Relaxed structures: amorphous Fe77B18Si5

A learned potential made each cell by melting and quenching, and DFT then relaxed it at 0 K.

A cell of the glass, with its volume free (18 B, 77 Fe and 5 Si atoms), relaxed in r2SCAN:
100
Lattice="10.2289 0 0 0 10.2289 0 0 0 10.2289" pbc="T T T"
Fe 0.767 4.308 0.089
Fe 3.461 8.954 0.149
Fe 1.076 10.196 0.09
Fe 8.832 3.218 0.154
B 2.32 5.66 0.241
Fe 1.071 7.357 0.292
Fe 4.936 5.538 0.517
Si 9.181 5.768 0.451
Fe 7.102 7.171 0.461
B 4.898 7.642 0.64
Fe 4.166 1.387 0.684
Fe 9.056 8.759 0.979
Fe 6.104 9.423 1.04
Fe 6.932 2.099 1.138
B 2.008 1.626 1.346
Fe 3.053 3.974 1.277
B 2.805 0.138 1.419
Fe 9.894 1.44 1.399
B 2.07 8.831 1.579
Fe 3.079 6.829 1.911
Fe 6.915 4.838 1.983
Fe 0.918 5.634 2.072
Fe 5.079 3.273 2.262
Fe 9.152 3.927 2.307
B 7.398 8.225 2.294
Fe 7.812 0.244 2.378
Fe 1.184 3.014 2.51
B 4.53 5.311 2.533
Fe 5.656 7.087 2.465
Fe 8.726 6.49 2.59
Fe 3.997 9.097 2.627
Fe 0.662 8.059 2.715
Fe 1.393 0.242 2.82
Fe 5.527 0.893 2.996
B 9.696 10.165 2.978
Fe 3.312 1.746 3.066
Fe 7.097 2.609 3.73
Fe 3.089 4.316 3.782
B 1.899 6.301 3.793
Fe 8.715 8.591 3.763
Fe 9.504 2.036 3.894
Fe 6.299 9.018 3.902
Fe 5.687 4.714 4.134
Fe 0.577 4.51 4.188
B 4.902 2.786 4.284
Fe 8.274 4.605 4.422
Fe 4.194 6.71 4.389
Fe 7.177 6.83 4.364
B 2.516 0.205 4.491
Fe 2.284 8.225 4.551
Fe 1.426 1.958 4.832
Fe 10.096 6.823 4.754
Fe 0.385 9.635 4.828
Fe 8.273 0.36 4.968
Fe 4.279 9.498 5.064
Si 6.067 0.846 5.361
B 2.07 3.728 5.548
Fe 3.759 1.692 5.563
Fe 2.106 5.865 5.863
Fe 6.146 3.194 6.139
Fe 3.962 4.178 6.136
Fe 6.035 5.737 6.16
Fe 8.484 2.819 6.263
Fe 8.421 5.903 6.371
Fe 5.992 8.231 6.367
Fe 8.562 8.508 6.409
Fe 10.142 0.989 6.524
Fe 0.316 4.036 6.513
Fe 2.207 10.081 6.552
Fe 0.8 8.026 6.663
B 0.109 6.104 6.846
Fe 3.419 7.895 6.92
Fe 4.998 0.066 7.24
Fe 2.043 2.383 7.259
Fe 7.615 0.549 7.371
B 3.597 5.811 7.41
B 7.28 4.571 7.515
B 5.029 6.826 7.721
Fe 4.423 2.369 8.006
Fe 5.301 4.749 8.204
Fe 7.028 6.7 8.22
B 1.213 0.757 8.282
Fe 1.508 5.983 8.332
B 1.029 3.786 8.404
Fe 9.238 4.759 8.387
Fe 7.175 2.729 8.516
Fe 9.834 9.618 8.466
Fe 9.829 2.152 8.566
Si 1.851 8.587 8.641
Fe 3.259 0.394 8.725
Fe 9.477 7.18 8.696
Fe 5.352 8.514 8.912
Fe 3.092 4.272 8.98
Si 7.647 8.876 9.013
Fe 3.584 6.836 9.301
Fe 5.901 0.761 9.395
Fe 1.92 2.249 9.671
Fe 7.147 4.876 9.739
Fe 8.352 0.689 9.972
Si 5.27 3.275 10.059

A cell of the glass, with its volume free (18 B, 77 Fe and 5 Si atoms), relaxed in r2SCAN:
100
Lattice="10.2284 0 0 0 10.2284 0 0 0 10.2284" pbc="T T T"
Fe 9.661 6.1 0.156
Fe 9.816 0.773 0.393
Fe 2.199 9.487 0.389
Fe 1.728 5.504 0.542
B 3.895 5.504 0.492
Fe 7.69 4.211 0.709
Si 4.865 2.302 0.992
Fe 2.974 3.609 1.043
Fe 5.619 6.505 1.013
Fe 7.612 1.794 1.108
B 1.864 7.558 1.086
Fe 0.076 8.689 1.066
Fe 5.818 0.258 1.25
Fe 7.998 9.443 1.307
B 9.402 2.71 1.359
Fe 7.9 6.989 1.645
Fe 4.216 8.669 1.697
B 1.118 0.302 1.844
B 6.282 8.461 1.928
Fe 3.203 0.843 2.059
Fe 9.728 4.611 2.084
Fe 1.072 2.36 2.234
Fe 4.992 4.429 2.175
Fe 3.253 6.483 2.278
Fe 0.514 6.683 2.504
B 9.187 8.187 2.669
B 7.328 0.625 2.772
Fe 1.968 8.795 2.89
Fe 9.441 0.176 2.988
Fe 6.038 2.325 3.143
Fe 1.894 4.505 3.088
Fe 8.657 2.497 3.249
Fe 7.271 4.638 3.284
Fe 5.777 7.117 3.375
Fe 5.395 9.997 3.512
Fe 3.634 2.594 3.778
Fe 7.57 8.841 3.776
Fe 1.269 0.65 3.999
Fe 8.621 6.542 3.987
Fe 4.179 5.241 4.217
Fe 3.825 8.02 4.296
Fe 10.207 8.416 4.396
Fe 1.909 6.466 4.511
Fe 9.867 4.527 4.554
Fe 3.511 0.293 4.79
Fe 7.335 0.999 4.773
B 6.202 5.713 4.765
Fe 1.437 2.935 5.002
B 5.218 1.449 5.122
B 8.959 9.944 5.096
B 6.832 7.33 5.198
Fe 5.692 3.698 5.313
Si 7.957 3.253 5.447
Fe 1.901 8.763 5.534
Fe 9.71 1.616 5.729
Fe 5.886 9.235 5.795
Fe 7.784 5.573 6.046
Fe 8.517 8.101 6.011
Fe 4.95 6.757 6.138
B 0.988 4.563 6.22
Fe 0.299 6.515 6.173
Fe 3.684 2.531 6.3
Fe 3 4.934 6.289
B 3.798 8.804 6.256
Si 1.705 0.843 6.355
Fe 6.445 1.797 6.9
Fe 8.137 0.041 7.035
Fe 4.367 0.486 7.09
Fe 9.509 3.75 7.14
Fe 0.16 8.955 7.184
Fe 2.669 7.139 7.252
Fe 1.576 2.963 7.555
Si 4.967 4.049 7.56
Fe 6.955 7.977 7.721
Fe 7.197 4.266 7.946
Fe 9.052 6.494 7.905
Fe 4.651 8.519 8.037
B 2.768 1.218 8.116
Fe 2.367 9.45 8.131
B 6.055 10.062 8.081
Fe 10.2 1.061 8.17
Fe 0.833 5.171 8.313
Fe 5.211 6.305 8.608
Fe 3.186 5.113 8.81
Si 8.387 2.434 8.919
Fe 3.725 2.666 8.982
B 8.927 4.692 9.035
Fe 6.074 2.049 9.216
Fe 1.098 7.483 9.178
Fe 7.603 0.234 9.31
Fe 8.896 8.498 9.325
B 0.554 9.573 9.303
B 1.939 3.658 9.477
Fe 7.394 6.202 9.535
Fe 4.222 0.228 9.665
Fe 5.429 4.279 9.946
Fe 3.482 7.493 9.893
Fe 1.801 1.543 9.993
Fe 0.037 3.43 9.964
Fe 6.155 8.519 9.988

A cell of the glass, with its volume free (18 B, 77 Fe and 5 Si atoms), relaxed in r2SCAN:
100
Lattice="10.2402 0 0 0 10.2402 0 0 0 10.2402" pbc="T T T"
Fe 3.197 5.564 0.145
Fe 6.661 1.534 0.198
Fe 1.101 4.508 0.437
Fe 5.378 6.725 0.55
Fe 5.538 9.404 0.575
Fe 6.843 4.379 0.732
Fe 9.072 0.76 0.836
Si 9.651 8.42 1.048
Fe 1.248 10.18 1.033
Si 0.732 2.287 1.145
Fe 3.959 0.916 1.252
Fe 7.75 6.803 1.27
Fe 3.374 8.563 1.266
B 2.028 6.716 1.435
Fe 2.968 3.278 1.523
B 4.775 4.756 1.477
B 7.8 2.573 1.584
Fe 7.522 9.199 1.593
Fe 9.268 4.091 1.728
B 2.115 5.189 2.225
Fe 5.468 2.826 2.307
Fe 0.178 6.211 2.252
Fe 3.748 6.49 2.457
Fe 1.333 8.314 2.639
Fe 7.257 0.975 2.822
B 2.857 10.016 2.828
Fe 5.576 7.954 2.883
Fe 6.045 5.561 3.016
Fe 9.393 2.151 3.116
Fe 9.332 9.604 3.134
Fe 1.237 1.006 3.162
Si 8.433 5.72 3.219
Fe 4.972 10.221 3.309
Fe 1.264 3.602 3.368
Fe 7.409 3.574 3.379
Fe 3.718 4.391 3.422
Fe 3.603 1.979 3.761
Fe 7.711 7.923 3.874
Fe 3.29 8.321 4.024
B 5.897 1.778 4.167
Fe 1.836 5.901 4.348
Fe 9.855 7.042 4.702
Fe 9.457 4.052 4.781
B 6.204 7.007 4.806
Fe 0.874 9.363 4.757
Fe 4.321 6.2 4.948
Fe 5.475 3.701 4.982
Fe 9.404 0.9 5.082
Fe 7.088 10.191 5.052
Fe 2.96 0.175 5.193
B 8.982 9.02 5.209
Fe 7.485 5.45 5.251
Fe 1.178 2.064 5.367
Fe 7.54 2.374 5.431
Fe 5.238 8.671 5.546
Fe 3.15 3.495 5.696
Fe 5.055 1.124 6.01
B 0.834 6.317 6.228
Fe 2.209 7.895 6.212
Fe 0.905 4.297 6.379
Fe 7.559 7.955 6.482
B 4.655 4.578 6.716
Fe 5.777 6.296 6.782
B 4.145 7.497 6.849
Fe 2.946 5.766 6.907
Fe 10.033 8.07 6.893
Fe 1.043 0.025 7.001
Fe 9.402 2.438 7.066
Fe 6.828 4.13 7.116
Fe 8.997 5.692 7.133
B 6.268 9.894 7.128
Fe 8.607 10.137 7.095
Si 2.791 1.606 7.316
Fe 3.704 9.491 7.342
Fe 4.779 2.842 7.74
Fe 7.049 1.687 7.764
B 1.449 8.464 8.152
Fe 0.996 6.274 8.29
Fe 2.617 4.005 8.434
Fe 5.626 8.221 8.352
Si 0.064 4.086 8.558
Fe 4.94 0.697 8.843
B 8.049 4.464 8.785
Fe 4.952 5.099 8.782
Fe 3.262 7.403 8.763
B 8.785 1.071 8.89
Fe 7.019 6.218 8.885
Fe 0.544 1.732 8.962
Fe 8.735 7.781 8.985
B 6.535 3.403 9.063
Fe 10.115 9.652 9.13
Fe 7.36 9.785 9.071
Fe 2.39 9.954 9.262
B 4.123 9.082 9.506
Fe 2.764 2.003 9.729
Fe 8.696 2.907 9.859
Fe 9.29 5.684 10.028
B 6.893 8.012 10.036
Fe 4.769 3.186 10.204
Fe 1.224 7.693 10.161

A cell of the glass, with its volume free (18 B, 77 Fe and 5 Si atoms), relaxed in r2SCAN:
100
Lattice="10.2179 0 0 0 10.2179 0 0 0 10.2179" pbc="T T T"
B 0.965 3.292 0.132
Fe 2.019 5.275 0.236
Fe 4.918 8.327 0.436
Fe 6.585 6.445 0.538
Fe 8.009 8.548 0.625
Fe 2.06 1.454 0.685
Fe 8.311 0.753 0.758
Fe 0.727 9.699 0.815
B 7.839 4.838 0.904
Fe 9.927 4.817 0.854
Fe 4.254 4.44 1.003
Fe 6.332 2.165 1.139
B 8.728 6.61 1.141
Fe 2.631 7.601 1.246
Fe 10.157 2.204 1.597
Fe 5.98 10.055 1.6
Fe 4.059 2.202 1.823
Fe 1.952 3.616 2.113
Si 4.735 6.56 2.086
B 2.716 5.671 2.176
Fe 3.391 10.026 2.183
Fe 0.666 6.48 2.32
Fe 8.114 3.113 2.352
Fe 6.21 4.656 2.351
B 7.726 9.436 2.496
Fe 6.848 7.514 2.577
Fe 9.525 0.116 2.822
Fe 8.33 5.629 2.842
Si 1.353 8.851 2.993
B 5.096 0.868 3.187
Fe 1.537 1.112 3.178
Fe 9.211 7.982 3.254
Fe 10.024 4.101 3.378
Fe 7.192 0.953 3.475
Fe 3.96 4.517 3.468
Fe 5 8.805 3.502
Fe 3.142 7.276 3.62
Fe 5.833 2.889 4.031
Fe 1.795 5.293 4.06
Fe 3.606 1.869 4.233
Fe 9.388 1.983 4.334
Fe 5.689 6.149 4.436
B 7.791 6.802 4.462
Fe 7.06 8.7 4.618
Fe 1.543 3.084 4.83
Fe 2.977 9.604 4.817
Fe 7.586 4.528 4.9
Fe 9.593 5.943 4.982
Fe 1.08 7.506 4.974
Fe 0.414 9.819 5.006
Fe 5.437 0.35 5.282
B 1.806 1.168 5.305
Si 8.402 0.233 5.528
Fe 3.684 3.968 5.761
Fe 3.233 6.312 5.845
B 5.06 2.292 5.93
Fe 9.025 8.217 5.91
B 5.894 3.819 6.028
Fe 4.992 7.958 6.019
Fe 9.523 3.552 6.095
Si 1.209 5.003 6.262
Fe 7.213 2.07 6.354
B 1.699 0.04 6.578
Fe 7.373 6.682 6.552
Fe 3.474 1.257 6.713
Fe 0.025 1.393 6.785
Fe 2.445 8.384 6.811
B 8.999 5.376 6.958
Fe 6.753 9.407 6.962
Fe 5.294 5.533 7.116
Fe 1.892 2.908 7.315
B 5.493 1.014 7.429
Fe 0.139 6.83 7.441
Fe 7.469 4.179 7.572
B 3.96 7.139 7.74
B 8.775 2.549 7.906
Fe 4.823 3.17 7.855
Fe 2.598 5.388 8.036
Fe 0.379 9.287 8.009
Fe 4.383 9.354 7.968
Fe 8.464 0.471 8.113
Fe 0.09 4.13 8.408
Fe 8.379 8.194 8.409
Fe 2.094 0.581 8.518
Fe 6.059 7.426 8.513
Fe 6.761 2.039 8.839
Fe 8.529 5.84 9.144
Fe 2.213 7.652 9.063
B 0.705 5.992 9.163
Fe 0.08 1.571 9.311
Fe 6.449 9.841 9.38
Fe 2.901 3.161 9.502
Fe 4.475 1.041 9.555
Fe 6.239 4.475 9.616
Fe 4.245 6.14 9.581
B 9.388 9.634 9.658
B 4.954 2.916 10.003
Fe 8.526 3.2 9.972
Fe 10.194 7.557 10.196
Si 3.001 9.543 10.164
